Relaxed point defects in Y2ScN3 (P-3m1)

Each is one defect in a periodic cell, named by the atoms that it adds and removes. Nearby atoms may have rearranged, and its site needn't be the most stable one. Unless it was free, the lattice is the bulk crystal's, which may come from another functional.

One interstitial H atom (HN27Sc9Y18, charge +1), relaxed in HSE06:
55
Lattice="5.0595 -2.9211 -8.2559 0 5.8422 -8.2559 5.0595 2.9211 8.2559" pbc="T T T"
N 5.062 2.932 -12.375
Y 5.062 0.964 -10.968
Y 3.351 3.88 -10.965
Y 6.774 3.88 -10.968
N 5.067 4.868 -9.558
N 5.059 -0.973 -9.543
N 3.385 1.937 -9.529
N 6.735 1.936 -9.526
N 1.684 4.886 -9.529
N 8.437 4.885 -9.526
H 5.043 4.873 -8.525
Sc 5.065 2.755 -8.238
Sc 1.691 2.921 -8.244
N 5.063 0.971 -6.986
N 3.377 3.897 -6.99
N 6.747 3.894 -6.981
Y 5.061 4.869 -5.594
Y 5.061 -0.974 -5.539
Y 3.368 1.95 -5.546
Y 6.757 1.951 -5.55
Y 1.687 4.858 -5.548
Y 8.435 4.86 -5.549
N 3.384 -0.004 -4.122
N 6.738 -0.007 -4.117
N 1.691 2.923 -4.135
N 5.06 2.911 -4.117
N 8.433 2.922 -4.132
N 3.366 5.847 -4.116
N 6.755 5.848 -4.118
Y 1.679 0.979 -2.711
Y 5.063 1.003 -2.71
Y 8.443 0.979 -2.713
Y 3.381 3.899 -2.703
Y 6.743 3.897 -2.703
Y 5.061 6.809 -2.703
N 3.357 1.942 -1.272
N 6.762 1.944 -1.271
N 5.058 4.87 -1.279
Sc 3.224 0.089 0.02
Sc 6.89 0.078 0.016
Sc 1.689 2.923 -0.009
Sc 5.064 2.92 0.01
Sc 8.431 2.923 -0.008
Sc 3.38 5.84 0.009
N 1.687 0.975 1.27
N 5.06 0.972 1.269
N 8.438 0.974 1.27
N 3.375 3.894 1.283
N 6.751 3.893 1.281
N 5.063 6.817 1.283
Y 3.383 1.954 2.707
Y 6.742 1.951 2.709
Y 5.062 4.868 2.689
N 5.061 2.918 4.122
Sc 5.059 2.919 8.247

One interstitial H atom (HN27Sc9Y18, atomic moments summing to 0.7 μB), loosely relaxed in HSE06:
55
Lattice="5.0595 -2.9211 -8.2559 0 5.8422 -8.2559 5.0595 2.9211 8.2559" pbc="T T T"
N 5.063 2.929 -12.375
Y 5.062 0.963 -10.967
Y 3.352 3.881 -10.966
Y 6.775 3.879 -10.971
N 5.072 4.871 -9.554
N 5.058 -0.975 -9.545
N 3.383 1.937 -9.527
N 6.734 1.937 -9.527
N 1.686 4.886 -9.529
N 8.438 4.886 -9.527
H 5.04 4.862 -8.534
Sc 5.067 2.749 -8.238
Sc 1.691 2.922 -8.244
N 5.064 0.97 -6.983
N 3.381 3.898 -6.997
N 6.747 3.895 -6.983
Y 5.059 4.868 -5.593
Y 5.064 -0.973 -5.536
Y 3.368 1.955 -5.546
Y 6.758 1.953 -5.548
Y 1.69 4.855 -5.549
Y 8.435 4.857 -5.55
N 3.379 -0.003 -4.123
N 6.741 -0.006 -4.117
N 1.691 2.924 -4.13
N 5.061 2.916 -4.116
N 8.43 2.925 -4.127
N 3.371 5.844 -4.119
N 6.757 5.847 -4.12
Y 1.676 0.979 -2.713
Y 5.061 1.003 -2.715
Y 8.444 0.98 -2.714
Y 3.379 3.9 -2.7
Y 6.743 3.9 -2.7
Y 5.062 6.809 -2.701
N 3.357 1.938 -1.276
N 6.761 1.942 -1.274
N 5.057 4.868 -1.277
Sc 3.217 0.093 0.024
Sc 6.896 0.081 0.017
Sc 1.689 2.923 -0.011
Sc 5.062 2.92 0.01
Sc 8.431 2.922 -0.008
Sc 3.379 5.84 0.008
N 1.684 0.979 1.274
N 5.061 0.971 1.266
N 8.439 0.976 1.275
N 3.377 3.895 1.283
N 6.75 3.895 1.281
N 5.063 6.815 1.281
Y 3.383 1.954 2.708
Y 6.739 1.951 2.71
Y 5.061 4.869 2.695
N 5.059 2.915 4.122
Sc 5.059 2.919 8.248

One interstitial H atom (HN27Sc9Y18, charge -1), relaxed in HSE06:
55
Lattice="5.0595 -2.9211 -8.2559 0 5.8422 -8.2559 5.0595 2.9211 8.2559" pbc="T T T"
Sc 5.065 2.917 -16.466
H 5.049 2.916 -14.544
N 5.061 2.918 -12.237
Y 5.06 0.977 -10.938
Y 3.378 3.89 -10.94
Y 6.741 3.89 -10.937
N 5.058 -0.983 -9.529
N 3.369 1.946 -9.531
N 6.752 1.942 -9.531
N 1.678 4.872 -9.535
N 5.058 4.873 -9.532
N 8.44 4.873 -9.525
Sc 5.054 2.92 -8.248
N 5.061 0.968 -6.966
N 3.374 3.892 -6.971
N 6.753 3.895 -6.964
Y 5.058 -1.01 -5.564
Y 3.37 1.945 -5.556
Y 6.744 1.946 -5.554
Y 1.654 4.885 -5.566
Y 5.058 4.869 -5.556
Y 8.462 4.884 -5.563
N 3.372 -0.008 -4.134
N 6.744 -0.003 -4.132
N 1.683 2.922 -4.134
N 5.058 2.92 -4.142
N 8.432 2.922 -4.131
N 3.369 5.843 -4.133
N 6.751 5.843 -4.133
Y 1.681 0.97 -2.693
Y 5.057 0.967 -2.707
Y 8.435 0.971 -2.695
Y 3.367 3.896 -2.707
Y 6.749 3.897 -2.708
Y 5.058 6.819 -2.693
N 3.389 1.959 -1.309
N 6.731 1.953 -1.307
N 5.056 4.847 -1.308
Sc 3.373 0.019 0.01
Sc 6.745 0.024 0.009
Sc 1.701 2.909 0.011
Sc 5.055 2.922 -0.015
Sc 8.409 2.906 0.009
Sc 3.389 5.831 0.01
Sc 6.727 5.827 0.01
N 1.823 1.043 1.214
N 8.294 1.057 1.224
N 5.07 6.659 1.218
N 5.057 0.972 1.279
N 3.373 3.893 1.282
N 6.743 3.895 1.277
Y 3.375 1.948 2.697
Y 6.741 1.948 2.697
Y 5.058 4.863 2.696
N 5.06 2.919 4.144
